Relaxed surfaces of ScTa2C3 (Immm)

Miller indices refer to the conventional cell with roughly a = 3.2 Å, b = 4.5 Å, c = 9.6 Å. A slab's termination, or an adsorbate's site, needn't be the most stable one. Unless it was free, the lattice is the bulk crystal's, which may come from another functional.

A (010) slab (12 C, 4 Sc and 8 Ta atoms), relaxed in r2SCAN:
24
Lattice="3.1799 0 0 0 9.579 0 0 0 21.6267" pbc="T T F"
Sc 0 0 7.381
C 1.59 1.702 7.442
C 1.59 4.79 7.415
C 1.59 7.877 7.442
Ta 0 3.21 7.622
Ta 0 6.369 7.622
C 0 0 9.634
Ta 1.59 1.541 9.699
C 0 3.147 9.684
Sc 1.59 4.79 9.739
C 0 6.432 9.684
Ta 1.59 8.038 9.699
Sc 0 0 11.888
C 1.59 1.642 11.943
Ta 0 3.248 11.928
Ta 0 6.331 11.928
C 1.59 7.937 11.943
C 1.59 4.79 11.992
Ta 1.59 1.58 14.005
Ta 1.59 7.999 14.005
C 0 0 14.212
C 0 3.088 14.184
Sc 1.59 4.79 14.245
C 0 6.491 14.184

A (010) slab with H added as an adsorbate (24 C, 1 H, 8 Sc and 16 Ta atoms), relaxed in r2SCAN with the first 24 atoms held:
49
Lattice="6.3599 0 0 0 9.579 0 0 0 21.6267" pbc="T T F"
Sc 0 0 6.131
Sc 3.18 0 6.131
C 1.59 1.702 6.192
C 4.77 1.702 6.192
C 1.59 4.79 6.165
C 4.77 4.79 6.165
C 1.59 7.877 6.192
C 4.77 7.877 6.192
Ta 0 3.21 6.372
Ta 3.18 3.21 6.372
Ta 0 6.369 6.372
Ta 3.18 6.369 6.372
C 0 0 8.384
C 3.18 0 8.384
Ta 1.59 1.541 8.449
Ta 4.77 1.541 8.449
C 0 3.147 8.434
C 3.18 3.147 8.434
C 0 6.432 8.434
C 3.18 6.432 8.434
Ta 1.59 8.038 8.449
Ta 4.77 8.038 8.449
Sc 1.59 4.79 8.489
Sc 4.77 4.79 8.489
Sc 0 0.002 10.639
Sc 3.18 0.007 10.633
C 1.59 1.645 10.695
C 4.77 1.645 10.695
Ta 0 3.247 10.666
Ta 3.18 3.241 10.661
C 1.59 4.794 10.745
C 4.77 4.794 10.745
Ta 0 6.329 10.659
Ta 3.18 6.336 10.673
C 1.591 7.941 10.708
C 4.769 7.941 10.708
Ta 1.585 1.59 12.752
Ta 4.775 1.59 12.752
Ta 1.621 8.039 12.754
Ta 4.739 8.039 12.754
C 0 3.093 12.934
C 3.18 3.1 12.935
C 3.18 6.506 12.932
C 0 0.016 12.959
C 3.18 0.007 12.967
Sc 1.614 4.766 12.971
Sc 4.746 4.766 12.971
C 0 6.503 13.024
H 0 5.936 13.998
